Relaxed crystal structures

AgIn3Sb2Se2 (P-4m2), relaxed in r2SCAN+rVV10:
{"group": "P-4m2", "cell": {"a": 4.484, "c": 12.361}, "sites": [["Ag", "1a", 0, 0, 0], ["In", "1d", 0, 0, 0.5], ["In", "2f", 0.5, 0.5, 0.2302], ["Sb", "2g", 0, 0.5, 0.3648], ["Se", "2g", 0, 0.5, 0.8866]]}
